Relaxed structures from a DFT study of an O vacancy holding one H in amorphous In-Ga-Zn oxide (In:Ga:Zn = 4:1:1)

They can include metastable forms and reference structures, such as a clean host or a free molecule. Learned potentials proposed many of the starting structures, and made any amorphous part.

A periodic cell (Ga12HIn48O101Zn12, charge +1), relaxed in HSE06:
174
Lattice="13.1748 0 0 0 13.1748 0 0 0 13.1748" pbc="T T T"
O 2.044 10.723 0.101
In 8.829 4.798 0.209
O 10.133 3.057 0.332
In 1.221 4.183 0.276
Ga 0.892 7.429 0.438
Ga 11.499 10.024 0.469
O 1.95 2.13 0.703
In 4.664 4.676 0.657
O 9.729 9.839 0.719
O 12.566 8.543 0.843
In 5.712 12.474 0.775
Zn 9.684 1.143 0.957
O 9.904 6.602 1.033
Zn 0.757 11.991 1.047
O 2.697 5.34 1.116
Ga 6.72 2.265 1.279
O 3.953 8.499 1.324
O 7.566 8.268 1.648
Ga 3.091 10.111 1.593
In 11.656 2.879 1.732
O 7.566 11.938 1.782
O 12.359 10.909 1.872
O 5.5 3.398 2.116
O 1.41 7.753 2.12
O 4.519 11.176 2.057
O 11.267 0.893 2.159
O 8.157 4.952 2.248
O 5.04 6.146 2.231
O 8.34 1.94 2.266
O 0.24 3.753 2.274
O 5.782 0.78 2.383
In 8.548 10.242 2.45
Ga 0.234 9.218 2.504
In 5.662 8.166 2.573
In 1.338 1.972 2.714
O 0.787 13.137 2.73
In 3 6.662 2.838
In 8.848 6.862 2.831
O 1.694 10.408 2.78
In 7.955 0.178 3.284
In 6.335 4.867 3.338
In 11.69 12.394 3.262
Zn 8.972 3.549 3.413
O 3.163 2.394 3.523
O 10.845 3.416 3.583
O 6.568 9.784 3.616
Ga 4.612 1.283 3.714
O 9.643 11.961 3.692
O 9.379 8.738 3.766
In 5.307 11.384 4.02
O 12.696 8.61 4.052
O 6.889 6.905 4.162
O 4.135 7.972 4.293
In 1.702 12.021 4.26
O 2.039 5.681 4.399
O 3.783 12.824 4.363
O 9.904 6.043 4.463
In 12.359 4.127 4.723
O 0.667 2.616 4.782
O 7.739 4.05 4.842
O 6.785 12.592 4.789
In 2.92 3.869 4.893
O 4.848 4.751 4.936
In 11.106 7.58 4.929
O 12.739 11.579 4.97
In 7.644 8.71 5.091
O 5.396 1.992 5.194
O 8.706 1.04 5.458
O 2.187 10.426 5.59
Zn 9.119 12.131 5.609
In 5.219 6.644 5.699
In 0.27 9.593 5.742
Zn 8.579 5.636 5.931
O 12.441 5.844 5.867
O 1.713 0.158 5.983
Zn 6.156 3.674 5.965
O 8.134 10.479 6.079
In 3.684 9.125 6.171
O 4.806 10.986 6.18
Ga 0.536 1.528 6.26
In 6.696 0.853 6.355
In 9.683 2.522 6.44
In 1.425 6.18 6.412
O 11.385 8.959 6.421
O 5.92 8.552 6.544
O 11.645 3.245 6.579
O 8.75 7.677 6.605
O 12.101 0.737 6.712
O 2.086 4.232 6.706
In 3.519 12.599 6.687
O 6.67 5.699 7.027
O 3.577 7.073 6.993
O 0.776 7.99 6.996
O 10.205 11.682 7.226
In 12.233 11.954 7.162
O 9.278 4.352 7.371
In 9.555 9.585 7.395
In 6.482 10.73 7.451
O 6.591 2.729 7.629
O 4.96 0.514 7.694
O 0.26 10.459 7.832
O 7.383 12.672 7.84
In 11.609 4.879 7.884
O 0.851 1.92 8.127
In 7.162 7.595 8.06
In 12.24 8.163 8.24
O 9.727 1.34 8.265
O 3.138 9.29 8.357
Zn 4.85 2.318 8.541
In 7.508 4.356 8.625
O 2.567 12.166 8.557
In 11.81 1.63 8.664
In 1.579 3.797 8.678
O 0.469 5.497 8.67
O 7.74 9.55 8.669
Zn 9.157 12.474 8.69
O 10.998 6.575 8.796
Ga 3.84 7.621 8.812
Ga 1.844 10.498 8.88
O 10.778 9.369 9.028
O 3.431 3.306 9.203
H 1.199 8.199 9.321
Ga 6.106 13.106 9.317
O 5.622 11.333 9.356
In 1.401 0.356 9.462
O 11.848 3.497 9.509
O 7.996 6.27 9.46
O 5.575 7.756 9.54
O 12.559 12.995 9.52
Ga 9.047 1.707 9.942
O 3.008 6.408 9.852
O 0.414 8.118 9.886
O 5.896 4.476 10.14
O 7.769 0.432 10.282
O 5.285 1.334 10.276
O 8.287 3.275 10.338
In 9.758 6.5 10.451
O 9.722 11.803 10.474
In 1.074 6.275 10.714
In 6.295 9.915 10.719
O 10.65 1.43 10.837
In 3.822 4.609 10.777
In 10.052 9.797 10.837
In 6.384 6.346 10.964
O 1.973 1.332 11.103
In 6.481 2.685 11.439
O 1.769 4.446 11.35
O 8.095 9.129 11.361
In 1.028 9.976 11.443
In 11.237 3.304 11.536
In 11.461 12.682 11.487
O 4.426 9.508 11.588
O 10.527 7.947 11.745
Zn 3.835 1.356 11.808
O 10.477 5.159 11.838
O 11.997 10.527 11.917
Zn 3.789 11.181 12.092
In 8.175 12.542 12.074
O 4.712 6.162 12.234
O 7.998 6.359 12.191
O 1.82 8.003 12.151
O 4.453 3.193 12.272
O 6.536 11.4 12.254
Ga 0.885 1.403 12.581
Zn 3.836 7.925 12.552
O 4.03 12.883 12.746
O 0.01 12.999 12.692
O 12.819 2.819 12.762
O 0.033 6.003 12.817
O 6.877 1.04 13.012
Zn 11.393 6.641 13.021
O 9.943 12.853 12.992
In 8.695 8.13 13.089
O 7.064 3.706 13.159

A periodic cell (Ga12HIn48O101Zn12, charge +1), relaxed in r2SCAN:
174
Lattice="13.1748 0 0 0 13.1748 0 0 0 13.1748" pbc="T T T"
O 2.018 10.695 0.071
In 1.161 4.195 0.184
In 8.839 4.793 0.19
O 10.156 3.074 0.391
Ga 0.993 7.359 0.482
Ga 11.505 9.987 0.485
In 4.588 4.669 0.637
O 1.924 2.194 0.733
O 9.73 9.835 0.728
O 12.666 8.553 0.816
In 5.672 12.466 0.762
Zn 9.632 1.157 0.927
O 9.918 6.592 1.036
O 2.602 5.364 1.092
O 4.122 8.669 1.131
Zn 0.752 11.954 1.06
Ga 6.714 2.264 1.252
O 7.545 8.264 1.642
Ga 3.085 10.127 1.575
O 7.551 11.947 1.744
In 11.533 2.857 1.93
O 12.352 10.892 1.878
O 5.479 3.399 2.059
O 1.574 7.83 2.124
O 4.447 11.269 2.087
O 11.169 0.862 2.185
O 8.149 4.927 2.234
O 4.936 6.14 2.228
O 8.333 1.965 2.257
O 5.783 0.781 2.402
In 8.532 10.248 2.447
O 0.091 3.787 2.459
Ga 0.269 9.214 2.501
In 5.617 8.165 2.556
In 1.343 1.99 2.74
O 0.746 13.153 2.725
In 8.829 6.861 2.815
O 1.691 10.454 2.765
In 2.918 6.504 2.982
In 7.95 0.183 3.279
In 6.289 4.859 3.31
In 11.669 12.363 3.267
O 3.199 2.46 3.482
Zn 8.961 3.574 3.451
O 6.523 9.799 3.612
Ga 4.608 1.311 3.718
O 9.616 11.908 3.667
O 9.377 8.73 3.767
O 10.789 3.217 3.983
O 12.711 8.557 4.02
In 5.272 11.425 4.035
O 6.843 6.915 4.116
O 4.066 7.931 4.28
In 1.667 12.052 4.288
O 9.901 5.995 4.409
O 3.734 12.884 4.416
O 1.856 5.505 4.467
In 12.597 4.218 4.631
O 0.787 2.573 4.791
O 7.655 4.076 4.801
O 6.778 12.608 4.815
O 4.774 4.758 4.931
In 11.105 7.535 4.959
O 12.725 11.544 4.961
In 2.89 3.743 5.058
In 7.636 8.712 5.07
O 5.378 2.02 5.211
O 8.777 1.007 5.409
O 2.178 10.436 5.603
Zn 9.141 12.122 5.588
In 5.244 6.637 5.68
In 0.265 9.545 5.731
Zn 8.629 5.56 5.889
O 12.416 5.896 5.851
Zn 6.123 3.708 5.978
O 1.585 0.114 6.095
O 8.152 10.479 6.072
In 10.1 2.403 6.175
In 3.667 9.115 6.169
O 4.787 10.987 6.171
Ga 0.471 1.607 6.327
In 6.763 0.918 6.357
O 5.919 8.535 6.531
O 11.446 8.911 6.452
O 11.993 0.769 6.649
O 12.008 3.249 6.613
In 1.424 6.122 6.578
O 8.772 7.663 6.568
In 3.48 12.61 6.715
O 2.018 4.129 6.854
O 6.728 5.67 6.997
O 3.588 7.032 6.977
O 0.89 8.025 7.031
In 12.289 11.98 7.131
O 9.438 4.234 7.225
O 10.245 11.661 7.181
In 9.605 9.561 7.368
In 6.491 10.776 7.403
O 6.559 2.741 7.639
O 4.967 0.533 7.675
In 11.617 4.915 7.818
O 0.259 10.437 7.846
O 7.419 12.712 7.861
In 7.197 7.582 8.04
O 9.77 1.338 8.223
O 0.826 1.822 8.201
In 12.376 8.206 8.363
O 3.282 9.307 8.423
Zn 4.781 2.356 8.507
In 7.636 4.315 8.549
O 0.49 5.618 8.59
O 2.603 12.084 8.611
Zn 9.224 12.482 8.623
In 11.826 1.621 8.726
O 10.976 6.611 8.716
O 7.715 9.569 8.662
Ga 3.88 7.571 8.761
In 1.365 3.742 8.909
Ga 1.841 10.398 8.877
O 10.772 9.378 9.029
O 3.325 3.252 9.216
O 5.603 11.367 9.315
Ga 6.082 13.151 9.287
O 8.045 6.239 9.424
In 1.401 0.258 9.51
O 12.106 3.528 9.534
O 5.606 7.763 9.547
O 12.532 12.921 9.516
Ga 9.065 1.715 9.887
O 3.062 6.423 9.859
O 5.905 4.426 10.079
O 7.693 0.577 10.336
O 5.211 1.345 10.255
O 8.382 3.323 10.302
O 0.029 8.137 10.267
In 9.822 6.544 10.422
O 9.655 11.844 10.447
H 3.913 9.485 10.483
In 1.083 6.435 10.614
In 6.433 9.963 10.589
In 3.808 4.594 10.716
O 10.688 1.472 10.798
In 10.084 9.822 10.847
In 6.417 6.282 10.923
O 1.924 1.341 11.127
O 1.662 4.499 11.203
O 8.129 9.116 11.343
In 6.506 2.65 11.369
O 4.319 9.585 11.364
In 0.851 9.784 11.355
In 11.285 3.337 11.539
In 11.442 12.693 11.489
Zn 3.81 1.385 11.765
O 10.499 5.176 11.828
O 10.515 7.962 11.797
O 11.936 10.553 11.928
Zn 3.544 11.261 12.069
In 8.126 12.553 12.061
O 4.408 3.21 12.247
O 4.729 6.144 12.213
O 7.999 6.351 12.185
O 1.915 7.938 12.179
O 6.491 11.359 12.213
Ga 0.868 1.381 12.634
Zn 3.841 7.84 12.568
O 3.984 12.917 12.728
O 13.163 12.983 12.731
O 12.808 2.799 12.81
O 0.022 5.976 12.945
O 6.824 1.002 13.015
Zn 11.42 6.662 13.031
O 9.912 12.883 12.967
O 7.099 3.653 13.098
In 8.695 8.12 13.09

A periodic cell (Ga12HIn48O101Zn12, charge +1), relaxed in HSE06:
174
Lattice="13.1748 0 0 0 13.1748 0 0 0 13.1748" pbc="T T T"
O 2.025 10.708 0.074
In 1.176 4.205 0.159
In 8.838 4.805 0.197
O 10.181 3.098 0.427
Ga 0.954 7.372 0.475
Ga 11.505 9.998 0.496
In 4.574 4.676 0.645
O 9.735 9.822 0.735
In 5.703 12.465 0.749
O 1.885 2.21 0.759
O 12.661 8.57 0.834
Zn 9.664 1.166 0.919
O 9.901 6.597 1.029
O 2.609 5.327 1.118
O 4.112 8.667 1.149
Zn 0.741 11.964 1.067
Ga 6.716 2.255 1.245
O 7.546 8.27 1.635
Ga 3.097 10.143 1.567
O 7.539 11.93 1.783
O 12.349 10.899 1.891
In 11.5 2.863 1.989
O 5.501 3.425 2.041
O 1.565 7.824 2.11
O 4.472 11.266 2.065
O 11.187 0.862 2.204
O 8.151 4.95 2.236
O 4.942 6.156 2.216
O 8.33 1.945 2.254
O 5.775 0.796 2.375
In 8.53 10.238 2.441
In 5.627 8.169 2.549
Ga 0.279 9.212 2.505
O 0.052 3.735 2.555
In 1.325 1.987 2.763
In 8.838 6.877 2.813
O 1.699 10.45 2.755
O 0.761 13.151 2.757
In 2.934 6.54 2.958
In 7.96 0.176 3.274
In 6.293 4.885 3.294
In 11.668 12.359 3.277
Zn 8.911 3.555 3.434
O 3.181 2.434 3.498
O 6.516 9.787 3.615
Ga 4.6 1.288 3.707
O 9.622 11.931 3.686
O 9.354 8.743 3.757
O 10.726 3.214 3.999
O 12.726 8.555 4.029
In 5.296 11.423 4.01
O 6.848 6.918 4.116
O 4.09 7.941 4.266
In 1.695 12.02 4.279
O 9.9 6.035 4.417
O 3.758 12.85 4.39
O 1.93 5.557 4.464
In 12.518 4.119 4.696
O 7.647 4.1 4.798
O 6.782 12.612 4.794
O 0.792 2.566 4.862
O 4.794 4.765 4.909
In 2.904 3.779 5.011
In 11.153 7.51 4.96
O 12.732 11.532 4.963
In 7.632 8.712 5.066
O 5.373 2.002 5.194
O 8.737 1.034 5.433
O 2.176 10.387 5.577
Zn 9.107 12.129 5.602
In 5.238 6.64 5.669
In 0.271 9.53 5.741
O 12.434 5.837 5.841
Zn 6.117 3.695 5.946
Zn 8.602 5.6 5.89
O 1.669 0.072 6.062
In 3.695 9.119 6.145
O 8.141 10.466 6.075
In 9.949 2.476 6.236
O 4.797 10.991 6.17
In 6.732 0.908 6.344
Ga 0.55 1.509 6.334
O 11.429 8.898 6.443
In 1.424 6.125 6.532
O 5.911 8.54 6.523
O 8.739 7.673 6.58
O 12.086 0.721 6.702
O 11.872 3.22 6.651
In 3.514 12.589 6.733
O 2.119 4.178 6.832
O 6.69 5.7 7.01
O 3.584 7.064 6.952
O 0.831 7.989 7.03
In 12.251 11.929 7.105
O 10.221 11.653 7.196
O 9.359 4.277 7.252
In 9.587 9.551 7.361
In 6.491 10.766 7.405
O 6.543 2.757 7.616
O 4.966 0.533 7.687
O 0.248 10.433 7.842
O 7.408 12.699 7.816
In 11.625 4.891 7.854
In 7.174 7.593 8.043
O 9.78 1.351 8.222
O 0.873 1.839 8.189
In 12.348 8.195 8.36
O 3.265 9.314 8.4
Zn 4.803 2.357 8.523
In 7.576 4.345 8.548
O 0.502 5.569 8.573
O 2.572 12.098 8.609
Zn 9.202 12.488 8.649
In 11.837 1.63 8.688
O 10.989 6.582 8.731
Ga 3.878 7.586 8.735
O 7.7 9.568 8.66
In 1.449 3.754 8.823
Ga 1.836 10.404 8.868
O 10.739 9.339 9.022
O 3.348 3.241 9.261
O 5.626 11.374 9.321
Ga 6.114 13.151 9.275
O 8.027 6.257 9.433
In 1.396 0.277 9.525
O 12.055 3.511 9.528
O 5.593 7.765 9.54
O 12.543 12.986 9.577
O 3.068 6.421 9.819
Ga 9.065 1.729 9.879
O 5.889 4.469 10.091
O 0.034 8.115 10.243
O 7.761 0.487 10.26
O 5.283 1.361 10.257
O 8.305 3.299 10.267
In 9.807 6.535 10.41
H 3.943 9.483 10.499
O 9.703 11.819 10.457
In 1.107 6.437 10.568
In 6.458 9.992 10.604
In 3.81 4.617 10.731
O 10.647 1.488 10.829
In 10.101 9.81 10.847
In 6.404 6.315 10.93
O 1.955 1.295 11.158
O 1.691 4.549 11.226
O 8.141 9.12 11.339
In 0.833 9.769 11.335
In 6.496 2.705 11.38
O 4.343 9.595 11.375
In 11.29 3.334 11.536
In 11.446 12.708 11.495
Zn 3.846 1.382 11.755
O 10.458 5.152 11.807
O 10.503 7.942 11.779
O 11.949 10.542 11.936
In 8.153 12.574 12.038
Zn 3.522 11.27 12.067
O 4.427 3.225 12.249
O 4.716 6.151 12.215
O 7.967 6.359 12.203
O 1.89 7.935 12.176
O 6.552 11.36 12.226
Ga 0.868 1.393 12.638
Zn 3.824 7.853 12.581
O 4.045 12.91 12.704
O 12.84 2.829 12.755
O 13.147 13.008 12.753
O 6.854 1.001 12.998
O -0.001 5.96 13.008
Zn 11.396 6.633 13.012
O 9.918 12.879 12.968
O 7.141 3.635 13.103
In 8.691 8.123 13.084

A periodic cell (Ga12HIn48O101Zn12, charge +1), relaxed in r2SCAN:
174
Lattice="13.1748 0 0 0 13.1748 0 0 0 13.1748" pbc="T T T"
In 1.153 4.057 0.088
O 1.924 10.621 0.113
In 8.862 4.868 0.193
O 10.193 3.169 0.43
In 4.595 4.711 0.638
Ga 1.362 6.842 0.634
O 1.931 2.135 0.718
O 12.627 8.707 0.737
Ga 11.371 10.16 0.68
O 9.616 9.9 0.816
In 5.649 12.494 0.8
Zn 9.636 1.247 0.936
O 2.519 5.368 1.073
O 9.925 6.672 1.068
Ga 6.746 2.306 1.249
Zn 0.695 11.932 1.215
O 3.97 8.535 1.273
Ga 3.042 10.082 1.612
O 7.501 8.277 1.681
In 11.566 2.905 1.955
O 5.495 3.432 2.033
O 7.385 11.916 1.953
O 11.191 0.926 2.146
O 12.295 10.939 2.068
O 4.398 11.236 2.091
O 8.144 4.957 2.24
O 1.418 7.66 2.236
O 8.348 2.023 2.281
O 4.861 6.109 2.292
O 5.775 0.822 2.441
O 0.172 3.802 2.384
Ga 0.191 9.118 2.494
In 5.59 8.146 2.579
In 8.491 10.28 2.559
In 1.373 1.962 2.737
In 8.793 6.898 2.813
O 0.774 13.139 2.828
O 1.681 10.307 2.884
In 2.924 6.53 3.132
In 7.96 0.254 3.315
In 6.288 4.857 3.324
O 3.218 2.493 3.456
Zn 9.043 3.696 3.485
In 11.682 12.609 3.482
Ga 4.595 1.324 3.734
O 6.465 9.75 3.681
O 9.608 11.967 3.694
O 9.338 8.727 3.825
O 10.899 3.344 4.005
O 12.587 8.379 3.982
In 5.338 11.467 3.992
O 6.797 6.89 4.147
O 4.061 7.91 4.346
In 1.675 11.965 4.334
In 12.85 4.402 4.449
O 9.816 5.954 4.4
O 3.723 12.86 4.399
O 1.788 5.46 4.517
O 0.84 2.662 4.79
O 7.622 4.022 4.793
O 12.806 11.297 4.889
O 6.774 12.663 4.857
O 4.762 4.738 4.956
In 2.898 3.669 5.122
In 10.958 7.471 5.075
In 7.606 8.675 5.117
O 5.227 1.981 5.324
O 11.864 0.65 5.397
O 8.735 1.04 5.412
In 0.162 9.374 5.648
Zn 9.031 12.112 5.585
In 5.275 6.567 5.775
Zn 8.634 5.46 5.91
O 12.391 5.758 5.937
O 2.12 10.373 5.903
O 1.555 0.145 6.008
In 10.299 2.241 6.003
Zn 6.106 3.663 5.981
In 3.833 9.106 6.121
O 8.091 10.464 6.081
Ga 0.284 1.564 6.203
O 4.801 11.043 6.157
In 6.785 0.954 6.409
O 11.407 8.871 6.497
O 8.816 7.654 6.583
O 5.936 8.49 6.564
In 3.545 12.805 6.638
In 1.526 6.124 6.73
In 12.196 12.036 6.758
O 12.084 2.848 6.902
O 2.127 4.147 6.921
O 6.815 5.664 7.033
O 3.624 7.003 7.04
O 0.878 8.032 7.074
O 10.209 11.627 7.137
O 9.56 4.187 7.194
In 9.57 9.574 7.405
In 6.477 10.815 7.459
O 5.001 0.574 7.742
O 6.595 2.773 7.658
H 12.567 0.132 7.844
In 11.657 4.803 7.815
O 0.064 10.441 7.848
Ga 1.885 10.412 7.896
O 7.454 12.736 7.892
In 7.254 7.594 8.093
O 0.91 1.767 8.164
O 9.928 1.248 8.254
O 3.332 9.354 8.265
O 2.562 12.048 8.431
In 12.4 8.339 8.452
Zn 4.836 2.406 8.57
In 7.727 4.338 8.551
O 0.604 5.598 8.649
Zn 9.287 12.493 8.627
O 7.715 9.585 8.663
O 11.214 6.562 8.759
Ga 3.914 7.689 8.819
In 11.928 1.619 8.939
In 1.4 3.673 8.932
O 10.593 9.146 9.144
O 3.372 3.282 9.268
Ga 6.112 13.17 9.337
O 5.631 11.399 9.366
In 1.491 0.226 9.479
O 8.138 6.267 9.477
O 12.184 3.572 9.619
O 5.657 7.776 9.561
Ga 9.107 1.725 9.852
O 3.122 6.507 9.897
O 12.724 0.034 10.112
O 5.944 4.453 10.088
O 7.697 0.646 10.348
O 5.228 1.36 10.306
O 8.416 3.334 10.26
O 0.253 8.37 10.316
In 9.962 6.687 10.365
O 9.692 11.921 10.473
In 1.147 6.495 10.58
In 3.844 4.644 10.736
In 6.279 9.93 10.694
O 10.612 1.555 10.919
In 6.449 6.3 10.942
In 10.036 9.915 10.918
O 2.024 1.283 11.138
O 1.703 4.551 11.221
In 6.545 2.678 11.362
O 8.089 9.199 11.384
O 4.359 9.536 11.51
In 11.27 3.425 11.582
In 11.434 12.792 11.695
Zn 3.858 1.372 11.836
O 10.473 5.273 11.825
O 10.528 8.04 11.849
In 8.104 12.598 12.038
In 0.537 9.401 12.119
O 11.836 10.619 12.079
Zn 3.734 11.165 12.116
O 4.736 6.161 12.24
O 4.423 3.238 12.278
O 7.894 6.415 12.325
O 1.938 7.756 12.332
O 6.478 11.421 12.262
Zn 3.931 7.948 12.51
Ga 0.902 1.274 12.592
O 12.818 2.696 12.731
O 3.926 12.865 12.783
O 13.145 12.966 12.962
O 6.807 1.008 13.056
O 7.177 3.645 13.081
O 13.154 5.889 13.06
Zn 11.468 6.774 13.113
In 8.663 8.176 13.113
O 9.833 12.884 13.071

A periodic cell (Ga12HIn48O101Zn12, charge +1), relaxed in HSE06:
174
Lattice="13.1748 0 0 0 13.1748 0 0 0 13.1748" pbc="T T T"
O 13.106 5.857 0.012
In 1.129 4.063 0.081
O 1.917 10.61 0.107
In 8.861 4.871 0.203
O 10.236 3.188 0.477
In 4.541 4.726 0.647
O 1.885 2.149 0.724
Ga 1.334 6.827 0.661
O 12.626 8.723 0.75
Ga 11.362 10.167 0.678
O 9.614 9.876 0.818
In 5.654 12.489 0.796
Zn 9.676 1.253 0.919
O 2.495 5.357 1.098
O 9.889 6.683 1.068
Ga 6.746 2.289 1.234
Zn 0.665 11.957 1.21
O 3.971 8.556 1.288
Ga 3.039 10.096 1.625
O 7.494 8.286 1.683
O 5.523 3.47 1.986
O 7.357 11.905 1.982
In 11.515 2.908 2.055
O 12.279 10.954 2.065
O 4.394 11.248 2.098
O 11.2 0.925 2.17
O 8.143 4.953 2.245
O 1.424 7.681 2.244
O 8.347 1.991 2.279
O 4.84 6.124 2.296
O 5.768 0.839 2.427
O 0.135 3.76 2.439
Ga 0.196 9.14 2.493
In 8.465 10.274 2.529
In 5.587 8.148 2.577
In 1.371 1.959 2.741
In 8.765 6.888 2.81
O 0.785 13.144 2.838
O 1.673 10.329 2.881
In 2.922 6.564 3.144
In 7.952 0.238 3.312
In 6.277 4.877 3.305
O 3.219 2.469 3.454
Zn 8.977 3.621 3.47
In 11.667 12.597 3.494
Ga 4.594 1.299 3.74
O 6.446 9.747 3.68
O 9.596 11.969 3.695
O 9.3 8.749 3.808
O 12.579 8.426 3.984
In 5.34 11.463 3.99
O 10.848 3.351 4.058
O 6.798 6.903 4.136
In 1.667 11.972 4.345
O 9.864 6.03 4.395
O 4.069 7.918 4.353
O 3.73 12.842 4.412
In 12.852 4.372 4.476
O 1.808 5.462 4.5
O 0.857 2.655 4.818
O 7.615 4.065 4.781
O 6.756 12.679 4.843
O 4.78 4.751 4.938
O 12.811 11.3 4.909
In 10.854 7.662 4.986
In 2.914 3.689 5.076
In 7.572 8.694 5.121
O 5.242 1.977 5.309
O 11.853 0.629 5.381
O 8.72 1.052 5.421
Zn 9.018 12.12 5.59
In 0.169 9.376 5.665
In 5.279 6.565 5.78
Zn 8.673 5.47 5.883
O 2.125 10.359 5.901
O 1.583 0.148 6.005
In 10.295 2.22 6.011
Zn 6.114 3.661 5.953
O 12.5 5.652 6.007
In 3.841 9.104 6.124
O 8.083 10.47 6.079
Ga 0.271 1.527 6.192
O 4.81 11.036 6.171
In 6.772 0.952 6.404
O 11.399 8.908 6.487
O 8.814 7.693 6.56
O 5.936 8.482 6.567
In 3.554 12.79 6.645
In 1.495 6.108 6.702
In 12.18 12.023 6.776
O 12.072 2.791 6.915
O 2.264 4.186 6.903
O 6.833 5.691 7.033
O 3.627 7.019 7.022
O 0.85 8.01 7.073
O 10.203 11.634 7.145
O 9.561 4.197 7.185
In 9.562 9.59 7.413
In 6.484 10.809 7.471
O 6.589 2.791 7.636
O 4.997 0.571 7.744
H 12.664 0.145 7.788
In 11.647 4.787 7.814
O 0.072 10.431 7.842
Ga 1.891 10.416 7.889
O 7.446 12.731 7.862
In 7.272 7.596 8.093
O 0.914 1.791 8.18
O 9.94 1.237 8.27
O 3.324 9.347 8.261
O 2.543 12.056 8.428
In 7.726 4.353 8.526
In 12.398 8.344 8.451
Zn 4.86 2.408 8.579
O 7.734 9.579 8.642
Zn 9.276 12.495 8.649
O 0.652 5.55 8.657
In 1.497 3.678 8.829
O 11.256 6.557 8.768
Ga 3.939 7.687 8.795
In 11.925 1.65 8.929
O 10.606 9.157 9.132
O 3.398 3.258 9.328
Ga 6.14 13.167 9.329
O 5.672 11.395 9.381
In 1.463 0.228 9.467
O 8.155 6.269 9.481
O 5.673 7.773 9.548
O 12.046 3.595 9.599
Ga 9.109 1.722 9.857
O 3.158 6.514 9.887
O 12.692 0.055 10.073
O 5.937 4.488 10.096
O 8.363 3.309 10.213
O 7.745 0.571 10.308
O 5.292 1.373 10.304
In 9.99 6.652 10.347
O 0.263 8.355 10.316
In 1.193 6.505 10.537
O 9.716 11.885 10.484
In 6.273 9.956 10.749
In 3.848 4.66 10.761
In 6.447 6.322 10.941
In 10.027 9.886 10.911
O 10.58 1.553 10.954
O 2.052 1.196 11.145
O 1.737 4.618 11.275
In 6.536 2.733 11.355
O 8.078 9.178 11.376
O 4.367 9.54 11.538
In 11.252 3.418 11.586
In 11.428 12.779 11.671
Zn 3.889 1.359 11.814
O 10.432 5.252 11.828
O 10.507 8.011 11.831
In 8.115 12.616 12.042
In 0.52 9.374 12.129
O 11.835 10.598 12.079
Zn 3.667 11.154 12.137
O 4.45 3.244 12.284
O 4.73 6.162 12.252
O 6.534 11.403 12.304
O 7.83 6.405 12.374
O 1.906 7.733 12.353
Zn 3.909 7.949 12.527
Ga 0.902 1.278 12.569
O 12.861 2.711 12.612
O 3.963 12.855 12.773
O 13.136 12.973 12.932
O 6.808 0.98 13.056
O 7.275 3.571 13.066
Zn 11.438 6.756 13.121
In 8.643 8.163 13.105
O 9.843 12.877 13.065
